Relaxed crystal structures

ErInO3 (P63cm), relaxed in r2SCAN:
{"group": "P6_3cm", "cell": {"a": 6.235, "c": 12.194}, "sites": [["Er", "2a", 0, 0, 0], ["Er", "4b", "1/3", "2/3", 0.0364], ["In", "6c", 0.3333, 0, 0.2703], ["O", "2a", 0, 0, 0.3052], ["O", "4b", "1/3", "2/3", 0.239], ["O", "6c", 0.304, 0, 0.098], ["O", "6c", 0.365, 0, 0.4405]]}

SmInO3 (P63cm), relaxed in r2SCAN:
{"group": "P6_3cm", "cell": {"a": 6.408, "c": 12.37}, "sites": [["Sm", "2a", 0, 0, 0], ["Sm", "4b", "1/3", "2/3", 0.0382], ["In", "6c", 0.3336, 0, 0.2719], ["O", "2a", 0, 0, 0.3001], ["O", "4b", "1/3", "2/3", 0.2467], ["O", "6c", 0.3066, 0, 0.103], ["O", "6c", 0.3605, 0, 0.4395]]}

ErGaO3 (P63cm), relaxed in r2SCAN:
{"group": "P6_3cm", "cell": {"a": 5.985, "c": 11.582}, "sites": [["Er", "2a", 0, 0, 0], ["Er", "4b", "1/3", "2/3", 0.0424], ["Ga", "6c", 0.3342, 0, 0.275], ["O", "2a", 0, 0, 0.2979], ["O", "4b", "1/3", "2/3", 0.2556], ["O", "6c", 0.3055, 0, 0.1121], ["O", "6c", 0.3607, 0, 0.4368]]}

InGaO3 (P63/mmc), relaxed in r2SCAN:
{"group": "P6_3/mmc", "cell": {"a": 3.321, "c": 12.045}, "sites": [["In", "2a", 0, 0, 0], ["Ga", "2c", "1/3", "2/3", 0.25], ["O", "2b", 0, 0, 0.25], ["O", "4f", "1/3", "2/3", 0.0875]]}

TlGaO3 (P63/mmc), relaxed in r2SCAN:
{"group": "P6_3/mmc", "cell": {"a": 3.395, "c": 12.299}, "sites": [["Tl", "2a", 0, 0, 0], ["Ga", "2c", "1/3", "2/3", 0.25], ["O", "2b", 0, 0, 0.25], ["O", "4f", "1/3", "2/3", 0.0918]]}

TlEr2In3O9 (P63cm), relaxed in r2SCAN:
{"group": "P6_3cm", "cell": {"a": 6.259, "c": 12.224}, "sites": [["Tl", "2a", 0, 0, 0], ["Er", "4b", "1/3", "2/3", 0.0343], ["In", "6c", 0.3333, 0, 0.2691], ["O", "2a", 0, 0, 0.3013], ["O", "4b", "1/3", "2/3", 0.236], ["O", "6c", 0.3077, 0, 0.0968], ["O", "6c", 0.3739, 0, 0.4373]]}

ErScO3 (P63cm), relaxed in r2SCAN:
{"group": "P6_3cm", "cell": {"a": 6.116, "c": 12.092}, "sites": [["Er", "2a", 0, 0, 0], ["Er", "4b", "1/3", "2/3", 0.0397], ["Sc", "6c", 0.3336, 0, 0.273], ["O", "2a", 0, 0, 0.3007], ["O", "4b", "1/3", "2/3", 0.2508], ["O", "6c", 0.3062, 0, 0.1042], ["O", "6c", 0.3612, 0, 0.4405]]}

SmLuO3 (P63cm), relaxed in r2SCAN:
{"group": "P6_3cm", "cell": {"a": 6.408, "c": 12.701}, "sites": [["Sm", "2a", 0, 0, 0], ["Sm", "4b", "1/3", "2/3", 0.0364], ["Lu", "6c", 0.3334, 0, 0.2712], ["O", "2a", 0, 0, 0.2988], ["O", "4b", "1/3", "2/3", 0.249], ["O", "6c", 0.3078, 0, 0.1014], ["O", "6c", 0.3595, 0, 0.4399]]}

Y2BiIn3O9 (P63cm), relaxed in r2SCAN:
{"group": "P6_3cm", "cell": {"a": 6.316, "c": 12.429}, "sites": [["Bi", "2a", 0, 0, 0], ["Y", "4b", "1/3", "2/3", 0.0282], ["In", "6c", 0.3353, 0, 0.2652], ["O", "2a", 0, 0, 0.2849], ["O", "4b", "1/3", "2/3", 0.2333], ["O", "6c", 0.3079, 0, 0.0944], ["O", "6c", 0.3823, 0, 0.4311]]}

TlSc2Ga3O9 (P63cm), relaxed in r2SCAN:
{"group": "P6_3cm", "cell": {"a": 5.782, "c": 11.757}, "sites": [["Tl", "2a", 0, 0, 0], ["Sc", "4b", "1/3", "2/3", 0.0364], ["Ga", "6c", 0.3372, 0, 0.2721], ["O", "2a", 0, 0, 0.287], ["O", "4b", "1/3", "2/3", 0.254], ["O", "6c", 0.3275, 0, 0.1072], ["O", "6c", 0.3716, 0, 0.4338]]}

Y2BiSc3O9 (P63cm), relaxed in r2SCAN:
{"group": "P6_3cm", "cell": {"a": 6.194, "c": 12.363}, "sites": [["Bi", "2a", 0, 0, 0], ["Y", "4b", "1/3", "2/3", 0.0301], ["Sc", "6c", 0.3351, 0, 0.267], ["O", "2a", 0, 0, 0.2824], ["O", "4b", "1/3", "2/3", 0.2441], ["O", "6c", 0.3108, 0, 0.0994], ["O", "6c", 0.378, 0, 0.4298]]}
